Relaxed structures from a DFT study of these cases:
- MoCl5 adsorbed on a full inhibitor layer of 1,2-ethanedithiol (bound by ethanedithiol + NH2* → C2H5S2* + NH3; 3.4 per nm²) on amorphous Si3N4 with 4.3 NH2 and 4.3 NH per nm²
- the reaction [C2H4S2]H* + MoCl5 → [C2H4S2]MoCl4* + HCl at a full inhibitor layer of 1,2-ethanedithiol (bound by ethanedithiol + NH2* → C2H5S2* + NH3; 3.4 per nm²) on amorphous Si3N4 with 4.3 NH2 and 4.3 NH per nm²
- the reaction N-H* + MoCl5 → N-MoCl4* + HCl at a full inhibitor layer of 1,2-ethanedithiol (bound by ethanedithiol + NH2* → C2H5S2* + NH3; 3.4 per nm²) on amorphous Si3N4 with 4.3 NH2 and 4.3 NH per nm²
- MoCl5 adsorbed on a full inhibitor layer of 1,2-ethanedithiol (bound by ethanedithiol + NH2* → C2H5S2* + NH3; 3.4 per nm²), less one molecule per cell, on amorphous Si3N4 with 4.3 NH2 and 4.3 NH per nm²
- the reaction [C2H4S2]H* + MoCl5 → [C2H4S2]MoCl4* + HCl at a full inhibitor layer of 1,2-ethanedithiol (bound by ethanedithiol + NH2* → C2H5S2* + NH3; 3.4 per nm²), less one molecule per cell, on amorphous Si3N4 with 4.3 NH2 and 4.3 NH per nm²
- the reaction N-H* + MoCl5 → N-MoCl4* + HCl at a full inhibitor layer of 1,2-ethanedithiol (bound by ethanedithiol + NH2* → C2H5S2* + NH3; 3.4 per nm²), less one molecule per cell, on amorphous Si3N4 with 4.3 NH2 and 4.3 NH per nm²

They can include metastable forms and reference structures, such as a clean host or a free molecule. Learned potentials proposed many of the starting structures, and made any amorphous part.

A slab (C8Cl5H40MoN42S8Si31, net moment 1 μB), relaxed in r2SCAN+rVV10 with the first 39 atoms held:
135
Lattice="10.7284 0 0 0.5929 10.8538 0 0 0 27.5" pbc="T T F"
H 2.188 4.547 6
H 5.754 2.33 6.18
H 10.494 4.261 6.169
H 3.997 7.335 6.398
H 6.981 8.052 6.417
H 3.483 2.948 6.589
H 6.258 10.457 6.727
H 5.228 4.859 6.786
Si 1.007 4.577 6.898
H 1.956 8.568 7.009
H 10.335 1.802 7.178
N 3.734 6.919 7.282
Si 5.192 1.868 7.478
N 3.711 2.662 7.536
N 8.811 6.255 7.483
H 2.967 10.382 7.474
N 5.474 0.144 7.553
H 8.732 0.884 7.605
H 11.187 8.916 7.608
N 0.959 6.191 7.706
Si 7.428 7.49 7.714
N 8.138 0.096 7.828
Si 4.791 5.75 7.882
Si 2.231 7.385 7.867
N 10.335 8.554 8.019
N 1.193 3.546 8.275
Si 10.277 6.88 8.401
N 3.258 10.443 8.433
Si 10.619 2.415 8.501
N 6.178 6.616 8.522
Si 6.697 0.455 8.707
N 6.376 2.136 8.839
Si 2.889 3.427 8.774
Si 9.291 9.658 8.783
Si 8.696 4.95 8.914
N 7.897 8.588 8.904
N 9.094 3.269 8.985
N 3.942 4.813 9.137
N 2.371 7.853 9.543
Si 2.257 0.8 9.613
N 0.539 1.148 9.57
Si 3.478 9.261 9.637
Si 7.493 3.031 9.847
N 9.797 5.957 9.776
N 7.274 4.741 9.895
N 3.072 2.27 10.007
N 4.98 8.653 10.039
Si 6.641 8.914 10.038
Si 6.423 6.201 10.216
N 7.104 10.528 10.343
N 9.648 10.538 10.313
Si 3.932 5.087 10.823
N 3.41 10.568 10.804
Si 10.527 0.278 10.911
Si 1.972 7.063 11.101
N 7.031 7.59 11.094
N 5.006 6.284 11.227
N 2.313 5.336 11.286
Si 10.036 5.761 11.436
N 7.771 2.466 11.483
Si 8.43 10.319 11.503
Si 3.659 2.453 11.626
N 4.655 3.791 11.624
Si 4.705 7.933 11.637
N 0.961 9.695 11.618
N 11.107 7.07 11.693
N 10.533 4.122 11.793
N 3.034 7.987 12.143
N 4.741 1.252 12.206
Si 4.364 10.693 12.243
N 10.494 1.371 12.295
Si 9.44 2.794 12.306
N 8.957 8.843 12.334
Si 1.438 4.265 12.377
Si 10.634 8.563 12.403
Si 6.456 1.73 12.546
H 5.025 4.073 12.529
N 8.748 6.034 12.521
Si 7.904 7.497 12.55
N 2.233 2.719 12.612
N 5.255 9.265 12.646
N 7.39 0.354 12.898
Si 2.126 9.342 12.85
H 8.556 5.274 13.171
Si 1.286 1.396 13.264
N 2.94 10.813 13.319
H 5.209 9.07 13.645
H 7.896 10.64 13.734
N 9.044 3.338 13.875
N 0.845 8.758 13.861
S 1.249 5.219 14.303
S 6.178 2.914 14.362
H 9.84 3.706 14.393
H 3.673 5.11 14.407
S 6.772 7.478 14.368
H 8.487 2.768 14.496
H 1.008 8.006 14.524
H 3.919 2.081 14.587
H 5.862 10.838 14.599
H 9.214 0.531 14.683
H 7.586 5.298 15.032
C 2.859 4.851 15.091
C 4.822 2.02 15.192
S 0.973 1.901 15.334
H 2.886 3.783 15.296
C 7.734 6.308 15.414
H 8.799 6.545 15.37
C 5.16 0.581 15.503
H 9.628 9.002 15.48
H 1.193 10.374 15.655
C 9.387 0.456 15.756
C 0.144 0.428 16.051
H 6.079 0.476 16.081
H 2.836 0.62 16.077
H 4.662 2.577 16.116
S 3.215 7.381 16.086
H 8.912 1.312 16.242
C 3.007 5.596 16.403
S 9.104 9.845 16.388
S 4.438 10.644 16.487
C 7.219 6.411 16.837
H 3.895 5.22 16.919
H 6.133 6.319 16.873
H 2.139 5.427 17.041
H 0.343 0.488 17.122
H 7.476 7.375 17.28
H 7.344 4.099 17.376
H 3.299 7.776 17.368
S 7.988 5.155 17.904
Cl 5.965 1.683 18.432
Cl 2.84 2.315 18.434
Mo 4.085 0.459 19.047
Cl 5.947 9.39 18.95
Cl 2.703 10.093 19.019
Cl 4.218 0.74 21.255

A slab (C8Cl5H40MoN42S8Si31, net moment 1 μB), relaxed in r2SCAN+rVV10 with the first 39 atoms held:
135
Lattice="10.7284 0 0 0.5929 10.8538 0 0 0 27.5" pbc="T T F"
H 2.188 4.547 6
H 5.754 2.33 6.18
H 10.494 4.261 6.169
H 3.997 7.335 6.398
H 6.981 8.052 6.417
H 3.483 2.948 6.589
H 6.258 10.457 6.727
H 5.228 4.859 6.786
Si 1.007 4.577 6.898
H 1.956 8.568 7.009
H 10.335 1.802 7.178
N 3.734 6.919 7.282
Si 5.192 1.868 7.478
N 3.711 2.662 7.536
N 8.811 6.255 7.483
H 2.967 10.382 7.474
N 5.474 0.144 7.553
H 8.732 0.884 7.605
H 11.187 8.916 7.608
N 0.959 6.191 7.706
Si 7.428 7.49 7.714
N 8.138 0.096 7.828
Si 4.791 5.75 7.882
Si 2.231 7.385 7.867
N 10.335 8.554 8.019
N 1.193 3.546 8.275
Si 10.277 6.88 8.401
N 3.258 10.443 8.433
Si 10.619 2.415 8.501
N 6.178 6.616 8.522
Si 6.697 0.455 8.707
N 6.376 2.136 8.839
Si 2.889 3.427 8.774
Si 9.291 9.658 8.783
Si 8.696 4.95 8.914
N 7.897 8.588 8.904
N 9.094 3.269 8.985
N 3.942 4.813 9.137
N 2.371 7.853 9.543
Si 2.253 0.797 9.613
N 0.535 1.147 9.573
Si 3.481 9.26 9.636
Si 7.491 3.032 9.844
N 9.796 5.957 9.776
N 7.274 4.742 9.894
N 3.076 2.263 9.997
N 4.983 8.653 10.041
Si 6.646 8.913 10.044
Si 6.425 6.202 10.218
N 7.105 10.528 10.347
N 9.646 10.528 10.319
Si 3.932 5.091 10.821
N 3.405 10.563 10.805
Si 10.523 0.278 10.917
Si 1.968 7.07 11.099
N 7.039 7.588 11.102
N 5.007 6.287 11.231
N 2.313 5.344 11.281
Si 10.037 5.764 11.436
N 7.766 2.469 11.48
Si 8.427 10.314 11.513
Si 3.663 2.45 11.611
N 4.655 3.791 11.613
Si 4.704 7.936 11.639
N 0.956 9.697 11.629
N 11.1 7.081 11.681
N 10.528 4.117 11.782
N 3.032 7.99 12.147
N 4.74 1.25 12.195
Si 4.361 10.695 12.244
N 10.49 1.375 12.3
Si 9.43 2.792 12.293
Si 1.435 4.259 12.352
Si 10.632 8.562 12.415
N 8.95 8.841 12.36
Si 6.448 1.73 12.545
H 5.02 4.066 12.523
N 8.752 6.029 12.528
N 2.234 2.717 12.581
Si 7.903 7.486 12.567
N 5.259 9.268 12.645
N 7.386 0.358 12.9
Si 2.124 9.35 12.855
H 8.584 5.259 13.175
Si 1.292 1.411 13.26
N 2.937 10.82 13.321
H 5.24 9.079 13.645
H 7.933 10.674 13.758
N 9.032 3.35 13.861
N 0.853 8.754 13.87
H 3.47 6.144 14.183
S 6.149 2.926 14.343
S 1.259 5.204 14.269
H 9.862 3.584 14.401
S 6.768 7.446 14.408
H 8.41 2.822 14.458
H 3.518 4.395 14.509
H 5.248 0.026 14.588
H 3.876 2.118 14.59
H 1.019 8.019 14.552
H 9.206 0.768 14.714
C 3.016 5.333 14.758
H 7.634 5.211 14.854
C 4.784 2.051 15.188
S 1.012 1.966 15.322
H 9.602 6.765 15.339
C 7.529 6.123 15.437
H 9.616 9.209 15.369
C 5.134 0.614 15.498
H 1.145 10.45 15.62
C 9.388 0.624 15.778
C 0.147 0.516 16.043
H 6.061 0.526 16.064
H 2.827 0.582 16.1
H 4.637 2.617 16.11
C 8.838 6.534 16.084
C 3.136 5.595 16.248
H 6.777 5.929 16.204
H 8.951 1.464 16.322
H 10.211 4.576 16.288
S 9.067 10.001 16.307
H 4.194 5.686 16.506
S 4.45 10.633 16.495
H 8.692 7.413 16.712
H 2.724 4.771 16.831
S 2.362 7.149 16.807
H 0.373 0.544 17.111
H 1.145 6.632 17.081
S 9.494 5.251 17.206
Cl 5.98 1.758 18.404
Cl 2.861 2.315 18.466
Cl 6.06 9.447 18.913
Mo 4.147 0.472 19.052
Cl 2.77 10.124 19.104
Cl 4.353 0.744 21.258

A slab (C8Cl5H40MoN42S8Si31, net moment 1 μB), relaxed in r2SCAN+rVV10 with the first 39 atoms held:
135
Lattice="10.7284 0 0 0.5929 10.8538 0 0 0 27.5" pbc="T T F"
H 2.188 4.547 6
H 5.754 2.33 6.18
H 10.494 4.261 6.169
H 3.997 7.335 6.398
H 6.981 8.052 6.417
H 3.483 2.948 6.589
H 6.258 10.457 6.727
H 5.228 4.859 6.786
Si 1.007 4.577 6.898
H 1.956 8.568 7.009
H 10.335 1.802 7.178
N 3.734 6.919 7.282
Si 5.192 1.868 7.478
N 3.711 2.662 7.536
N 8.811 6.255 7.483
H 2.967 10.382 7.474
N 5.474 0.144 7.553
H 8.732 0.884 7.605
H 11.187 8.916 7.608
N 0.959 6.191 7.706
Si 7.428 7.49 7.714
N 8.138 0.096 7.828
Si 4.791 5.75 7.882
Si 2.231 7.385 7.867
N 10.335 8.554 8.019
N 1.193 3.546 8.275
Si 10.277 6.88 8.401
N 3.258 10.443 8.433
Si 10.619 2.415 8.501
N 6.178 6.616 8.522
Si 6.697 0.455 8.707
N 6.376 2.136 8.839
Si 2.889 3.427 8.774
Si 9.291 9.658 8.783
Si 8.696 4.95 8.914
N 7.897 8.588 8.904
N 9.094 3.269 8.985
N 3.942 4.813 9.137
N 2.371 7.853 9.543
Si 2.254 0.798 9.611
N 0.537 1.149 9.572
Si 3.478 9.261 9.636
Si 7.492 3.031 9.846
N 9.798 5.956 9.778
N 7.274 4.741 9.894
N 3.077 2.263 9.995
N 4.98 8.653 10.038
Si 6.643 8.914 10.04
Si 6.424 6.201 10.218
N 7.103 10.528 10.343
N 9.647 10.537 10.315
Si 3.928 5.091 10.821
N 3.407 10.566 10.804
Si 10.526 0.278 10.915
Si 1.964 7.07 11.102
N 7.032 7.59 11.1
N 5.007 6.285 11.232
N 2.309 5.342 11.279
Si 10.034 5.764 11.441
N 7.768 2.467 11.484
Si 8.427 10.322 11.505
Si 3.66 2.448 11.611
N 4.651 3.79 11.612
Si 4.703 7.935 11.635
N 0.96 9.694 11.622
N 11.097 7.081 11.694
N 10.527 4.12 11.797
N 3.032 7.989 12.146
N 4.74 1.25 12.198
Si 4.361 10.694 12.243
N 10.49 1.369 12.301
Si 9.435 2.79 12.307
N 8.95 8.848 12.344
Si 1.437 4.257 12.358
Si 10.631 8.571 12.419
Si 6.446 1.734 12.542
H 5.018 4.066 12.52
N 8.737 6.029 12.523
N 2.23 2.707 12.58
Si 7.904 7.497 12.558
N 5.259 9.267 12.643
N 7.385 0.361 12.9
Si 2.125 9.348 12.857
H 8.557 5.263 13.171
Si 1.29 1.399 13.263
N 2.943 10.814 13.322
H 5.221 9.076 13.643
H 7.859 10.638 13.722
N 9.031 3.34 13.875
N 0.846 8.776 13.871
H 3.509 6.143 14.073
S 6.149 2.941 14.337
S 1.312 5.185 14.284
H 9.839 3.603 14.435
H 3.586 4.4 14.43
S 6.806 7.518 14.42
H 8.414 2.797 14.463
H 5.243 0.039 14.633
H 3.878 2.118 14.575
H 0.99 8.06 14.575
C 3.089 5.34 14.684
H 9.196 0.416 14.793
H 7.513 5.255 14.976
H 9.682 6.508 14.968
C 4.781 2.077 15.183
S 1.004 1.949 15.322
C 5.143 0.651 15.53
C 7.598 6.226 15.463
H 1.182 10.427 15.735
C 9.031 6.536 15.844
C 9.404 0.568 15.853
C 0.168 0.51 16.101
H 2.835 0.605 16.132
H 6.078 0.576 16.087
H 8.994 1.534 16.147
H 4.614 2.664 16.089
C 3.287 5.63 16.16
H 9.124 7.517 16.304
H 4.358 5.721 16.357
H 6.962 6.206 16.351
S 4.473 10.688 16.558
S 2.554 7.199 16.727
S 9.069 10.124 16.732
H 2.901 4.821 16.781
S 9.725 5.272 16.961
H 1.323 6.708 16.984
H 0.401 0.614 17.163
H 8.99 10.746 17.921
H 8.976 5.592 18.031
Cl 5.904 1.904 18.402
Cl 2.769 2.415 18.463
Mo 4.098 0.618 19.097
Cl 6.138 9.659 19.086
Cl 2.825 10.127 19.114
Cl 4.158 1.001 21.297

A slab (C8Cl5H40MoN42S8Si31, net moment 1 μB), relaxed in r2SCAN+rVV10 with the first 39 atoms held:
135
Lattice="10.7284 0 0 0.5929 10.8538 0 0 0 27.5" pbc="T T F"
H 2.188 4.547 6
H 5.754 2.33 6.18
H 10.494 4.261 6.169
H 3.997 7.335 6.398
H 6.981 8.052 6.417
H 3.483 2.948 6.589
H 6.258 10.457 6.727
H 5.228 4.859 6.786
Si 1.007 4.577 6.898
H 1.956 8.568 7.009
H 10.335 1.802 7.178
N 3.734 6.919 7.282
Si 5.192 1.868 7.478
N 3.711 2.662 7.536
N 8.811 6.255 7.483
H 2.967 10.382 7.474
N 5.474 0.144 7.553
H 8.732 0.884 7.605
H 11.187 8.916 7.608
N 0.959 6.191 7.706
Si 7.428 7.49 7.714
N 8.138 0.096 7.828
Si 4.791 5.75 7.882
Si 2.231 7.385 7.867
N 10.335 8.554 8.019
N 1.193 3.546 8.275
Si 10.277 6.88 8.401
N 3.258 10.443 8.433
Si 10.619 2.415 8.501
N 6.178 6.616 8.522
Si 6.697 0.455 8.707
N 6.376 2.136 8.839
Si 2.889 3.427 8.774
Si 9.291 9.658 8.783
Si 8.696 4.95 8.914
N 7.897 8.588 8.904
N 9.094 3.269 8.985
N 3.942 4.813 9.137
N 2.371 7.853 9.543
Si 2.271 0.799 9.611
N 0.553 1.148 9.556
Si 3.492 9.255 9.627
N 9.794 5.984 9.795
Si 7.488 3.033 9.851
N 7.277 4.745 9.892
N 3.065 2.276 10.018
N 4.99 8.649 10.025
Si 6.646 8.919 10.045
Si 6.422 6.202 10.215
N 7.108 10.536 10.333
N 9.656 10.564 10.291
Si 3.917 5.079 10.825
N 3.431 10.555 10.79
Si 10.529 0.297 10.882
Si 1.983 7.051 11.106
N 6.997 7.602 11.138
N 4.993 6.282 11.178
N 2.295 5.328 11.304
N 7.76 2.478 11.487
Si 10.024 5.767 11.459
Si 8.431 10.356 11.48
Si 3.647 2.45 11.646
N 4.629 3.795 11.647
Si 4.747 7.922 11.634
N 0.984 9.698 11.589
N 10.516 4.126 11.788
N 0.4 7.07 11.781
N 3.046 7.99 12.116
N 4.755 1.257 12.186
N 8.987 8.864 12.237
Si 4.408 10.698 12.22
N 10.477 1.372 12.268
Si 9.418 2.798 12.302
Si 1.419 4.246 12.407
Si 10.634 8.602 12.352
N 8.714 6.043 12.523
Si 6.451 1.737 12.577
N 2.207 2.698 12.638
H 4.957 4.081 12.568
Si 7.934 7.543 12.575
N 5.268 9.27 12.626
Si 2.207 9.362 12.782
N 7.375 0.344 12.88
Si 1.256 1.359 13.224
H 8.568 5.325 13.228
N 2.956 10.842 13.243
H 5.385 9.103 13.623
H 8.079 10.733 13.771
N 9.078 3.294 13.886
N 0.856 8.906 13.886
Cl 4.587 6.03 14.25
H 9.807 3.833 14.343
S 6.142 2.879 14.376
S 1.15 5.073 14.376
H 8.469 2.82 14.536
S 7.233 7.898 14.547
H 4.217 1.403 14.712
H 3.817 7.044 14.674
H 3.311 4.182 14.95
H 6.985 5.516 14.973
S 1.005 1.006 15.389
C 4.971 1.847 15.362
H 8.616 6.113 15.382
C 7.549 6.324 15.434
C 2.372 4.258 15.485
Cl 3.156 8.587 15.533
H 6.669 10.839 15.603
H 2.045 3.252 15.727
Mo 0.705 9.289 15.706
Cl 9.374 10.27 15.916
H 4.474 2.563 16.018
H 10.722 3.116 15.952
C 5.692 0.812 16.204
C 10.721 2.141 16.436
H 9.699 1.764 16.481
H 2.748 6.142 16.49
Cl 10.599 7.314 16.483
H 6.54 1.272 16.714
C 2.515 5.107 16.733
H 4.417 10.283 16.75
C 7.117 6.524 16.873
H 6.046 6.732 16.936
H 4.817 4.619 17.027
H 1.588 5.118 17.308
H 7.649 7.356 17.335
S 4.639 0.159 17.533
H 1.697 2.479 17.745
H 8.727 4.967 17.695
C 0.635 2.232 17.816
S 7.387 5.007 17.834
Cl 1.505 9.774 17.834
S 3.776 4.449 17.862
H 0.561 1.295 18.356
S 10.628 3.544 18.833
H 9.489 2.898 19.136

A slab (C8Cl4H39MoN42S8Si31, net moment 1 μB), relaxed in r2SCAN+rVV10 with the first 39 atoms held:
133
Lattice="10.7284 0 0 0.5929 10.8538 0 0 0 27.5" pbc="T T F"
H 2.188 4.547 6
H 5.754 2.33 6.18
H 10.494 4.261 6.169
H 3.997 7.335 6.398
H 6.981 8.052 6.417
H 3.483 2.948 6.589
H 6.258 10.457 6.727
H 5.228 4.859 6.786
Si 1.007 4.577 6.898
H 1.956 8.568 7.009
H 10.335 1.802 7.178
N 3.734 6.919 7.282
Si 5.192 1.868 7.478
N 3.711 2.662 7.536
N 8.811 6.255 7.483
H 2.967 10.382 7.474
N 5.474 0.144 7.553
H 8.732 0.884 7.605
H 11.187 8.916 7.608
N 0.959 6.191 7.706
Si 7.428 7.49 7.714
N 8.138 0.096 7.828
Si 4.791 5.75 7.882
Si 2.231 7.385 7.867
N 10.335 8.554 8.019
N 1.193 3.546 8.275
Si 10.277 6.88 8.401
N 3.258 10.443 8.433
Si 10.619 2.415 8.501
N 6.178 6.616 8.522
Si 6.697 0.455 8.707
N 6.376 2.136 8.839
Si 2.889 3.427 8.774
Si 9.291 9.658 8.783
Si 8.696 4.95 8.914
N 7.897 8.588 8.904
N 9.094 3.269 8.985
N 3.942 4.813 9.137
N 2.371 7.853 9.543
Si 2.261 0.799 9.608
N 0.54 1.139 9.56
Si 3.49 9.256 9.626
N 9.796 5.977 9.793
Si 7.49 3.033 9.851
N 7.275 4.744 9.893
N 3.061 2.275 10.013
N 4.986 8.641 10.031
Si 6.645 8.912 10.041
Si 6.422 6.202 10.218
N 7.106 10.529 10.341
N 9.654 10.516 10.318
Si 3.917 5.093 10.825
N 3.428 10.559 10.78
Si 10.528 0.277 10.899
Si 1.966 7.063 11.102
N 7.033 7.591 11.102
N 5.004 6.283 11.224
N 2.29 5.338 11.28
N 7.763 2.483 11.488
Si 10.022 5.772 11.461
Si 8.419 10.33 11.508
Si 3.647 2.455 11.637
N 4.621 3.805 11.646
Si 4.718 7.93 11.64
N 0.984 9.693 11.631
N 10.514 4.129 11.795
N 11.11 7.087 11.761
N 3.035 7.975 12.13
N 4.755 1.262 12.175
Si 4.399 10.705 12.204
N 10.48 1.373 12.27
Si 9.424 2.794 12.307
N 8.95 8.852 12.341
Si 1.422 4.255 12.382
Si 10.616 8.6 12.384
N 8.732 6.044 12.547
Si 6.451 1.744 12.572
N 2.206 2.705 12.617
H 4.978 4.077 12.56
Si 7.886 7.507 12.576
N 5.262 9.276 12.622
Si 2.205 9.337 12.845
N 7.378 0.359 12.888
Si 1.268 1.364 13.216
H 8.526 5.286 13.193
N 2.96 10.841 13.231
H 5.231 9.127 13.63
H 8.047 10.735 13.776
N 9.086 3.289 13.897
N 0.834 8.884 13.907
S 1.226 5.138 14.322
S 6.131 2.895 14.367
H 9.819 3.81 14.364
S 6.74 7.55 14.376
H 8.495 2.788 14.544
H 3.628 4.997 14.608
H 4.181 1.457 14.716
H 2.801 3.554 15.235
C 2.771 4.642 15.187
C 4.985 1.832 15.35
H 7.058 5.338 15.29
H 8.586 6.244 15.274
S 1.098 1.041 15.374
Cl 3.18 8.553 15.385
H 6.605 10.761 15.438
C 7.518 6.306 15.483
Mo 0.787 9.284 15.73
H 0.183 3.188 15.911
Cl 9.41 10.214 15.906
C 5.699 0.722 16.095
H 4.559 2.532 16.071
C 0.181 2.231 16.431
H 2.826 6.346 16.514
Cl 10.718 7.297 16.525
H 6.592 1.113 16.584
H 9.884 1.883 16.564
C 2.78 5.261 16.572
H 5.135 4.936 16.721
H 4.409 10.219 16.661
C 7.289 6.751 16.916
H 1.875 5.003 17.125
H 6.235 6.972 17.103
H 7.862 7.65 17.143
S 4.678 0.048 17.439
H 1.966 2.646 17.588
S 4.153 4.64 17.59
C 0.925 2.361 17.755
H 9.026 5.364 17.785
Cl 1.635 9.801 17.825
S 7.712 5.419 18.075
H 0.936 1.427 18.308
S 0.222 3.667 18.803
H 9.807 3.031 19.11

A slab (C8H40N42S8Si31), relaxed in r2SCAN+rVV10 with the first 39 atoms held:
129
Lattice="10.7284 0 0 0.5929 10.8538 0 0 0 25" pbc="T T F"
H 2.188 4.547 6
H 5.754 2.33 6.18
H 10.494 4.261 6.169
H 3.997 7.335 6.398
H 6.981 8.052 6.418
H 3.483 2.948 6.589
H 6.258 10.457 6.727
H 5.228 4.859 6.786
Si 1.007 4.577 6.898
H 1.956 8.568 7.009
H 10.335 1.802 7.179
N 3.734 6.919 7.282
Si 5.192 1.868 7.478
N 3.711 2.662 7.536
N 8.811 6.255 7.483
H 2.967 10.382 7.474
N 5.474 0.144 7.553
H 8.732 0.884 7.606
H 11.187 8.916 7.608
N 0.959 6.191 7.706
Si 7.428 7.49 7.714
N 8.138 0.096 7.828
Si 4.791 5.75 7.882
Si 2.231 7.385 7.867
N 10.335 8.554 8.019
N 1.193 3.546 8.275
Si 10.277 6.88 8.401
N 3.258 10.443 8.433
Si 10.619 2.415 8.501
N 6.178 6.616 8.522
Si 6.697 0.455 8.707
N 6.376 2.136 8.839
Si 2.889 3.427 8.774
Si 9.291 9.658 8.783
Si 8.696 4.95 8.914
N 7.897 8.588 8.904
N 9.094 3.269 8.985
N 3.942 4.813 9.137
N 2.371 7.853 9.543
Si 2.254 0.797 9.613
N 0.537 1.15 9.571
Si 3.48 9.26 9.638
N 9.797 5.956 9.774
Si 7.488 3.031 9.851
N 7.274 4.743 9.894
N 3.075 2.264 9.999
N 4.982 8.653 10.042
Si 6.644 8.916 10.041
Si 6.425 6.202 10.218
N 7.104 10.53 10.343
N 9.646 10.536 10.315
Si 3.938 5.085 10.823
N 3.401 10.563 10.809
Si 10.52 0.29 10.914
Si 1.978 7.063 11.098
N 7.029 7.593 11.103
N 5.009 6.284 11.231
N 2.32 5.339 11.287
Si 10.041 5.762 11.433
N 7.759 2.471 11.488
Si 8.426 10.319 11.506
Si 3.666 2.449 11.613
N 4.664 3.786 11.613
Si 4.718 7.934 11.643
N 0.954 9.704 11.62
N 11.109 7.077 11.677
N 10.537 4.122 11.792
N 3.038 7.988 12.144
N 4.739 1.246 12.197
Si 4.362 10.694 12.247
N 10.491 1.381 12.298
Si 9.428 2.798 12.306
N 8.954 8.842 12.343
Si 1.445 4.261 12.364
Si 10.632 8.563 12.392
H 5.023 4.055 12.527
N 8.754 6.031 12.519
Si 6.446 1.725 12.564
N 2.241 2.722 12.588
Si 7.905 7.488 12.562
N 5.261 9.272 12.647
Si 2.125 9.346 12.834
N 7.393 0.354 12.899
H 8.59 5.262 13.169
Si 1.291 1.419 13.266
N 2.929 10.814 13.322
H 5.263 9.098 13.65
H 7.95 10.666 13.755
N 9.012 3.354 13.863
N 0.856 8.731 13.857
S 1.199 5.208 14.283
H 8.358 2.844 14.443
S 6.109 2.885 14.379
H 9.811 3.605 14.44
H 3.639 5.111 14.405
S 6.771 7.454 14.393
H 1.006 7.911 14.436
H 3.877 1.96 14.621
H 9.247 0.719 14.685
H 6.073 10.823 14.721
H 7.549 5.179 14.772
C 2.825 5.2 15.128
C 4.776 1.951 15.233
H 9.589 6.593 15.231
H 3.162 7.328 15.238
S 1.009 1.989 15.303
C 7.493 6.081 15.375
H 9.737 9.143 15.371
H 3.58 10.579 15.529
C 5.198 0.544 15.604
H 1.209 10.462 15.589
C 9.43 0.578 15.75
H 2.847 4.334 15.792
C 2.935 6.501 15.911
C 0.191 0.515 16.017
C 8.831 6.416 15.997
H 4.575 2.542 16.129
H 6.732 5.908 16.137
H 6.069 0.552 16.258
H 8.972 1.414 16.283
S 9.144 9.934 16.282
H 1.996 6.708 16.429
S 4.502 10.483 16.511
H 8.768 7.3 16.631
S 9.496 5.03 16.98
H 4.718 7.652 17
H 0.415 0.535 17.084
S 4.27 6.391 17.155
H 8.586 5.108 17.967
